Relaxed surfaces of CdSiAs2 (I-42d)

Miller indices refer to the conventional cell with roughly a = 5.9 Å, c = 11.0 Å. A slab's termination, or an adsorbate's site, needn't be the most stable one. Unless it was free, the lattice is the bulk crystal's, which may come from another functional.

A (110) slab with S added as an adsorbate (As8Cd4SSi4), relaxed in r2SCAN with the first 8 atoms held:
17
Lattice="6.8871 0 0 -1.8014 6.6473 0 0 0 20.996" pbc="T T F"
As -0.797 5.622 5.584
As 3.713 2.777 6.102
Cd 3.186 0.15 6.48
Si 5.856 3.643 6.63
Cd -1.677 6.402 8.024
As 0.376 2.458 8.066
Si 2.632 3.254 8.142
As 2.71 5.612 8.419
As 3.548 2.291 10.133
Cd -0.818 3.089 10.372
As -0.562 5.791 10.379
Si 1.704 6.565 10.375
Si 6.749 0.135 12.047
Cd 2.139 3.542 12.005
As 2.723 6.109 12.442
As -0.055 2.427 13.011
S 0.936 0.482 13.817
